Relaxed structures from a DFT study of a Ga dangling bond (backed by three N) near the interface of Al2O3 on Al0.25Ga0.75N(0001)

They can include metastable forms and reference structures, such as a clean host or a free molecule. Learned potentials proposed many of the starting structures, and made any amorphous part.

A periodic cell (Al142Ga112H8N150O158), relaxed in HSE06:
570
Lattice="11.037 11.47 0 -11.92 11.47 0 -0.3357 -0.4538 23.5157" pbc="T T T"
N -8.433 12.356 0.019
N 3.045 12.356 0.019
N -6.347 14.651 0.048
N 5.131 14.651 0.048
N 2.526 4 0.122
N -0.532 4.795 0.119
N -3.64 5.496 0.074
N 0.798 10.092 0.067
N 2.084 15.47 0.122
N -0.973 16.265 0.119
N -4.081 16.966 0.074
N 0.356 21.562 0.067
N 0.353 1.684 0.207
N 4.706 6.292 0.209
N -4.563 8.595 0.19
N 6.916 8.595 0.19
N -0.089 13.154 0.207
N -3.2 13.87 0.159
N 8.279 13.87 0.159
N 4.265 17.762 0.209
N 1.73 7.082 0.286
N -1.442 7.845 0.33
N -7.536 9.33 0.257
N 3.943 9.33 0.257
N -2.368 10.923 0.331
N 9.11 10.923 0.331
N -5.389 11.635 0.324
N 6.089 11.635 0.324
N 1.289 18.553 0.286
N -1.884 19.315 0.33
Al -6.751 12.93 0.731
Al 4.727 12.93 0.731
Ga -9.741 13.65 0.727
Ga 1.738 13.65 0.727
Ga -4.576 15.19 0.691
Ga 6.902 15.19 0.691
Ga -1.006 3.007 0.756
Ga 1.218 5.255 0.807
Ga -1.912 6.001 0.811
Ga -4.945 6.765 0.783
Ga -8.917 10.625 0.762
Ga 2.562 10.625 0.762
Ga -0.526 11.341 0.811
Ga -1.448 14.477 0.756
Ga -7.604 15.935 0.77
Ga 3.874 15.935 0.77
Ga 0.776 16.725 0.807
Ga -2.353 17.471 0.811
Ga -5.386 18.235 0.783
Ga -0.968 22.811 0.811
Al 3.482 7.575 0.851
Ga 0.351 8.354 0.856
Ga -2.817 9.095 0.901
Ga 8.662 9.095 0.901
Al -5.819 9.837 0.865
Al 5.66 9.837 0.865
Al -3.642 12.19 0.885
Al 7.837 12.19 0.885
Al 3.041 19.045 0.851
Ga -0.091 19.824 0.856
N -0.969 2.971 2.709
N 4.309 4.492 2.73
N -4.963 6.8 2.739
N 6.516 6.8 2.739
N 3.392 7.562 2.738
N -8.934 10.67 2.724
N 2.544 10.67 2.724
N -6.756 12.865 2.676
N 4.723 12.865 2.676
N -9.773 13.64 2.703
N 1.706 13.64 2.703
N -1.411 14.441 2.709
N -4.529 15.197 2.691
N 6.95 15.197 2.691
N 3.867 15.962 2.73
N 2.951 19.032 2.738
N 1.233 5.303 2.761
N -1.873 6.015 2.766
N 0.387 8.308 2.797
N -2.761 9.092 2.818
N 8.718 9.092 2.818
N -5.826 9.892 2.751
N 5.653 9.892 2.751
N -0.536 11.372 2.754
N 10.942 11.372 2.754
N -3.685 12.154 2.764
N 7.794 12.154 2.764
N 0.792 16.773 2.761
N -2.314 17.485 2.766
N -0.055 19.778 2.797
Ga 2.543 3.977 3.346
Ga -7.617 9.368 3.349
Ga 3.861 9.368 3.349
Al -5.424 11.654 3.339
Al 6.054 11.654 3.339
Al -8.483 12.402 3.338
Al 2.995 12.402 3.338
Ga -6.288 14.665 3.321
Ga 5.19 14.665 3.321
Ga 2.101 15.447 3.346
Ga 0.359 1.699 3.355
Ga -0.535 4.748 3.382
Ga -3.653 5.504 3.358
Ga 4.746 6.285 3.353
Al 1.676 7.045 3.376
Ga -1.417 7.807 3.383
Ga -4.532 8.58 3.406
Ga 6.946 8.58 3.406
Ga 0.803 10.117 3.399
Ga -2.321 10.891 3.394
Ga 9.157 10.891 3.394
Ga -0.082 13.169 3.355
Ga -3.192 13.947 3.355
Ga 8.287 13.947 3.355
Ga -0.977 16.218 3.382
Ga -4.095 16.974 3.358
Ga 4.305 17.755 3.353
Al 1.234 18.515 3.376
Ga -1.858 19.277 3.383
Ga 0.361 21.587 3.399
N -5.402 11.649 5.241
N 6.076 11.649 5.241
N 0.309 1.722 5.314
N -2.699 2.476 5.315
N 2.54 3.977 5.299
N -0.555 4.707 5.342
N -3.671 5.544 5.313
N -6.688 6.315 5.312
N 4.791 6.315 5.312
N 1.661 7.036 5.276
N -1.447 7.838 5.335
N -7.643 9.388 5.3
N 3.836 9.388 5.3
N -10.657 10.127 5.345
N 0.822 10.127 5.345
N -2.309 10.84 5.347
N 9.169 10.84 5.347
N -8.519 12.368 5.256
N 2.959 12.368 5.256
N -0.132 13.192 5.314
N -3.141 13.947 5.315
N -6.279 14.684 5.28
N 5.199 14.684 5.28
N 2.099 15.447 5.299
N -0.996 16.177 5.342
N -4.113 17.014 5.313
N 1.22 18.506 5.276
N -1.889 19.308 5.335
N -4.494 8.563 5.358
N 6.985 8.563 5.358
Ga 2.093 2.193 5.945
Al -0.978 2.958 5.946
Ga -4.067 3.734 5.917
Ga 4.316 4.506 5.89
Ga 1.22 5.254 5.95
Ga -1.878 6.026 5.921
Al -4.952 6.806 5.909
Al 6.527 6.806 5.909
Ga -8.053 7.582 5.915
Ga 3.426 7.582 5.915
Ga 0.344 8.327 5.936
Al -2.747 9.086 5.931
Al 8.731 9.086 5.931
Ga -5.85 9.869 5.913
Ga 5.628 9.869 5.913
Al -8.931 10.633 5.924
Al 2.548 10.633 5.924
Ga -3.638 12.151 5.924
Ga 7.841 12.151 5.924
Ga -6.748 12.9 5.9
Ga 4.731 12.9 5.9
Ga 1.652 13.663 5.945
Al -1.419 14.428 5.946
Ga -4.509 15.204 5.917
Ga 3.875 15.977 5.89
Ga 0.778 16.724 5.95
Ga -2.319 17.496 5.921
Ga -0.097 19.797 5.936
Ga -0.092 -0.08 5.962
Ga -0.534 11.39 5.962
N 4.269 4.497 7.832
N -4.946 6.808 7.798
N 6.532 6.808 7.798
N -2.727 9.1 7.827
N 8.752 9.1 7.827
N -8.913 10.609 7.825
N 2.566 10.609 7.825
N 3.827 15.967 7.832
N -0.059 -0.05 7.92
N 2.057 2.229 7.923
N -0.981 2.906 7.858
N -4.042 3.702 7.87
N 1.25 5.227 7.927
N -1.862 6.013 7.863
N -8.047 7.624 7.869
N 3.431 7.624 7.869
N 0.347 8.317 7.886
N -5.894 9.878 7.861
N 5.584 9.878 7.861
N -0.5 11.42 7.92
N -3.637 12.177 7.884
N 7.842 12.177 7.884
N -6.762 12.917 7.852
N 4.717 12.917 7.852
N 1.616 13.699 7.923
N -1.422 14.376 7.858
N -4.484 15.172 7.87
N 0.809 16.697 7.927
N -2.303 17.483 7.863
N -0.094 19.787 7.886
Ga -6.721 6.3 8.413
Ga 4.757 6.3 8.413
Ga -4.518 8.62 8.437
Ga 6.96 8.62 8.437
Ga -6.294 14.707 8.438
Ga 5.184 14.707 8.438
Al 0.329 1.691 8.542
Al -2.73 2.451 8.458
Al 2.571 3.971 8.478
Ga -0.572 4.72 8.503
Ga -3.639 5.524 8.466
Ga 1.678 7.054 8.506
Ga -1.422 7.795 8.504
Al -7.623 9.38 8.467
Al 3.856 9.38 8.467
Ga -10.67 10.096 8.535
Ga 0.808 10.096 8.535
Ga -2.285 10.887 8.499
Ga 9.194 10.887 8.499
Ga -5.42 11.664 8.5
Ga 6.058 11.664 8.5
Ga -8.525 12.393 8.508
Ga 2.953 12.393 8.508
Al -0.112 13.161 8.542
Al -3.172 13.921 8.458
Al 2.13 15.441 8.478
Ga -1.014 16.19 8.503
Ga -4.08 16.994 8.466
Ga 1.237 18.524 8.506
Ga -1.863 19.265 8.504
N -2.701 2.473 10.341
N -6.708 6.279 10.334
N 4.77 6.279 10.334
N -3.143 13.943 10.341
N 2.652 3.981 10.39
N -3.667 5.538 10.416
N -4.54 8.7 10.372
N 6.939 8.7 10.372
N -7.624 9.415 10.364
N 3.854 9.415 10.364
N -2.263 10.885 10.446
N 9.216 10.885 10.446
N -6.316 14.742 10.375
N 5.162 14.742 10.375
N 2.211 15.451 10.39
N -4.109 17.008 10.416
N 0.304 1.683 10.494
N -0.602 4.7 10.475
N 1.695 7.029 10.48
N -1.416 7.761 10.451
N -10.627 10.044 10.501
N 0.851 10.044 10.501
N -5.458 11.678 10.463
N 6.02 11.678 10.463
N -8.552 12.363 10.479
N 2.927 12.363 10.479
N -0.137 13.153 10.494
N -1.044 16.17 10.475
N 1.253 18.499 10.48
N -1.857 19.231 10.451
Ga -4.074 3.717 10.915
Ga 1.235 5.201 10.889
Ga -4.515 15.187 10.915
Ga 0.793 16.671 10.889
Al -1.021 2.934 11.041
Al 4.384 4.563 10.985
Ga -4.974 6.868 10.957
Ga 6.505 6.868 10.957
Ga -7.982 7.598 10.969
Ga 3.497 7.598 10.969
Ga -2.73 9.108 10.998
Ga 8.748 9.108 10.998
Al -5.884 9.909 10.986
Al 5.594 9.909 10.986
Ga -6.796 12.985 11.025
Ga 4.683 12.985 11.025
Al -1.462 14.404 11.041
Al 3.942 16.033 10.985
Ga 2.085 2.231 11.065
Ga 0.341 8.256 11.143
Al -8.925 10.602 11.109
Al 2.554 10.602 11.109
Ga -3.637 12.16 11.054
Ga 7.841 12.16 11.054
Ga 1.644 13.701 11.065
Ga -0.101 19.726 11.143
Ga -1.94 6.012 11.17
Ga -11.978 11.287 11.181
Ga -0.499 11.287 11.181
Ga -2.381 17.482 11.17
H -3.599 12.19 12.593
H 7.88 12.19 12.593
O 1.155 4.99 12.719
O -4.871 7.351 12.722
O 6.607 7.351 12.722
O -6.145 9.908 12.727
O 5.334 9.908 12.727
O -4.584 14.837 12.748
O 6.895 14.837 12.748
O 0.714 16.46 12.719
O -7.595 7.481 12.771
O 3.883 7.481 12.771
O -2.402 8.959 12.821
O -7.18 13.491 12.845
O 4.299 13.491 12.845
O -7.183 16.23 12.752
O 4.296 16.23 12.752
O -2.844 20.429 12.821
O -1.072 2.978 12.867
O -8.885 10.787 12.906
O 2.593 10.787 12.906
O -1.514 14.448 12.867
O 1.879 2.429 12.989
O -2.472 6.113 13.006
O 0.239 7.874 13.047
O -0.237 10.727 12.989
O 1.438 13.899 12.989
O -2.913 17.583 13.006
O -0.202 19.344 13.047
O -0.679 22.197 12.989
Al -3.313 7.648 13.556
Al -6.227 14.852 13.627
Al 5.252 14.852 13.627
Al -3.755 19.118 13.556
Al -2.721 2.849 13.748
Al 0.513 3.561 13.665
Al -6.149 8.295 13.692
Al 5.329 8.295 13.692
Al -3.162 14.319 13.748
Al 0.071 15.031 13.665
Al 3.998 6.041 13.796
Al 0.838 6.371 13.785
Al -7.311 10.735 13.833
Al 4.167 10.735 13.833
Al 3.557 17.511 13.796
Al 0.397 17.841 13.785
Al -0.897 9.194 13.944
Al -1.338 20.664 13.944
Al -8.592 13.629 13.983
Al 2.887 13.629 13.983
Al -10.335 11.151 14.189
Al 1.143 11.151 14.189
O -0.364 5.357 14.598
O 2.414 6.169 14.647
O -3.222 12.749 14.622
O 8.256 12.749 14.622
O -0.805 16.827 14.598
O 1.973 17.639 14.647
Al -2.144 5.705 14.794
O -4.505 8.561 14.752
O 6.974 8.561 14.752
O -6.368 11.869 14.815
O 5.11 11.869 14.815
O -7.764 14.993 14.847
O 3.715 14.993 14.847
Al -2.586 17.175 14.794
O -6.368 6.78 14.911
O 5.111 6.78 14.911
O -7.228 9.306 14.866
O 4.251 9.306 14.866
O -2.451 3.955 15.049
O -1.882 7.601 14.988
O -8.811 12.153 14.991
O 2.667 12.153 14.991
O -2.893 15.425 15.049
O -2.323 19.071 14.988
O 0.448 0.797 15.068
O 0.751 9.646 15.123
O -1.993 10.194 15.114
O 9.486 10.194 15.114
O 0.006 12.267 15.068
O -5.221 14.379 15.082
O 6.258 14.379 15.082
O 0.31 21.116 15.123
Al -1.745 11.916 15.26
Al 9.733 11.916 15.26
O 0.843 3.351 15.399
Al -4.867 12.552 15.434
Al 6.611 12.552 15.434
O 0.402 14.821 15.399
O -3.953 5.851 15.534
O -4.394 17.321 15.534
Al -3.462 9.54 15.837
Al 8.017 9.54 15.837
Al -4.962 7.239 16.005
Al 6.516 7.239 16.005
Al -3.973 4.137 16.182
Al -4.414 15.607 16.182
Al -0.116 4.74 16.328
Al -0.558 16.21 16.328
Al 2.361 6.345 16.418
O -4.198 11.008 16.404
O 7.281 11.008 16.404
Al -7.398 12.22 16.354
Al 4.081 12.22 16.354
Al 1.92 17.815 16.418
Al 0.554 1.93 16.558
Al -7.445 9.026 16.554
Al 4.033 9.026 16.554
Al 0.113 13.4 16.558
Al -7.563 15.324 16.589
Al 3.916 15.324 16.589
O -8.96 8.097 16.728
O 2.518 8.097 16.728
O -1.163 1.285 16.78
O -1.728 5.689 16.819
Al 0.991 9.104 16.772
O -1.605 12.755 16.78
O -2.169 17.159 16.819
Al 0.55 20.575 16.772
O 0.747 6.138 16.868
Al -1.832 7.469 16.909
O 0.305 17.608 16.868
Al -2.273 18.939 16.909
O -3.488 8.173 16.978
O -5.76 12.8 17.033
O 5.718 12.8 17.033
O -3.93 19.643 16.978
O -8.097 13.73 17.137
O 3.381 13.73 17.137
O -6.166 7.944 17.222
O 5.313 7.944 17.222
O -5.986 15.881 17.233
O 5.493 15.881 17.233
O 3.273 5.109 17.288
O -0.67 8.773 17.302
O -7.523 10.657 17.298
O 3.956 10.657 17.298
O 2.831 16.58 17.288
O -1.112 20.243 17.302
O -0.202 3.412 17.554
O -0.643 14.882 17.554
O -2.983 3.702 17.667
O -3.425 15.173 17.667
Al -4.75 11.75 17.927
Al 6.729 11.75 17.927
Al -1.864 2.384 17.953
O -10.408 12.797 18.001
O 1.07 12.797 18.001
Al -2.305 13.854 17.953
O -9.915 9.802 18.362
O 1.563 9.802 18.362
Al -2.398 5.243 18.559
O -3.429 12.571 18.647
O 8.05 12.571 18.647
Al -2.839 16.713 18.559
Al -8.656 13.703 18.814
Al 2.823 13.703 18.814
O -1.754 7.11 18.862
Al -6.415 7.584 18.944
Al 5.064 7.584 18.944
O -2.195 18.58 18.862
Al -1.198 9.211 18.975
Al -1.64 20.681 18.975
O -5.576 10.704 19.087
O 5.903 10.704 19.087
Al -10.399 11.383 19.102
Al 1.08 11.383 19.102
Al -6.033 16.015 19.053
Al 5.446 16.015 19.053
O 2.104 3.591 19.218
Al 2.925 5.22 19.245
O -2.795 10.016 19.222
O 8.683 10.016 19.222
Al -7.396 10.568 19.213
Al 4.083 10.568 19.213
O -0.634 10.924 19.185
O 1.663 15.061 19.218
Al 2.483 16.69 19.245
O -1.076 22.394 19.185
Al 0.276 3.364 19.338
O 4.647 5.92 19.302
O -7.741 8.73 19.264
O 3.738 8.73 19.264
Al -0.166 14.834 19.338
O 4.205 17.39 19.302
O 1.681 6.562 19.36
O 1.24 18.032 19.36
O -0.925 2.063 19.483
O -0.838 4.841 19.5
Al 1.94 8.366 19.528
O -8.524 11.993 19.471
O 2.954 11.993 19.471
O -1.366 13.533 19.483
O -7.136 14.665 19.534
O 4.342 14.665 19.534
O -1.279 16.311 19.5
Al 1.498 19.836 19.528
O -3.953 5.116 19.577
Al -2.076 11.862 19.568
Al 9.403 11.862 19.568
O -4.394 16.587 19.577
Al -0.188 6.572 19.695
Al -4.372 9.603 19.73
Al 7.106 9.603 19.73
Al -0.629 18.042 19.695
O -4.993 8.015 19.813
O 6.485 8.015 19.813
O 0.113 8.427 19.958
O -0.328 19.897 19.958
O -10.339 11.121 21.02
O 1.139 11.121 21.02
O 0.541 3.528 21.221
O 3.04 5.037 21.176
O -7.501 10.527 21.191
O 3.978 10.527 21.191
O -5.214 13.474 21.23
O 6.265 13.474 21.23
O 0.1 14.998 21.221
O 2.599 16.507 21.176
O -9.437 8.586 21.347
O 2.042 8.586 21.347
O -2.638 11.997 21.293
O 8.841 11.997 21.293
O -8.521 13.67 21.43
O 2.958 13.67 21.43
Al -6.703 14.326 21.421
Al 4.776 14.326 21.421
O -6.135 16.15 21.427
O 5.344 16.15 21.427
O -2.552 3.765 21.482
Al -3.897 5.043 21.517
O -0.674 6.286 21.459
O -4.25 9.673 21.5
O 7.229 9.673 21.5
Al -8.742 11.843 21.55
Al 2.736 11.843 21.55
O -2.993 15.236 21.482
Al -4.338 16.513 21.517
O -1.115 17.756 21.459
O -3.47 6.841 21.61
O -6.665 7.556 21.604
O 4.814 7.556 21.604
O -1.462 9.195 21.629
Al 0.469 9.517 21.632
O -3.912 18.311 21.61
O -1.903 20.665 21.629
Al 0.028 20.987 21.632
Al -0.894 4.463 21.716
Al -1.335 15.933 21.716
Al 2.234 3.554 21.752
Al -4.863 7.991 21.76
Al 6.615 7.991 21.76
Al -3.597 13.508 21.778
Al 7.881 13.508 21.778
Al 1.793 15.024 21.752
Al 4.461 5.811 21.857
Al -7.816 8.921 21.905
Al 3.662 8.921 21.905
Al 4.019 17.281 21.857
Al -1.859 7.458 22.019
Al -2.738 10.393 22.027
Al 8.74 10.393 22.027
Al -2.301 18.928 22.019
H 0.01 1.208 22.703
H -0.431 12.678 22.703
H 1.364 6.653 22.783
H -5.696 11.161 22.816
H 5.782 11.161 22.816
H 0.923 18.123 22.783
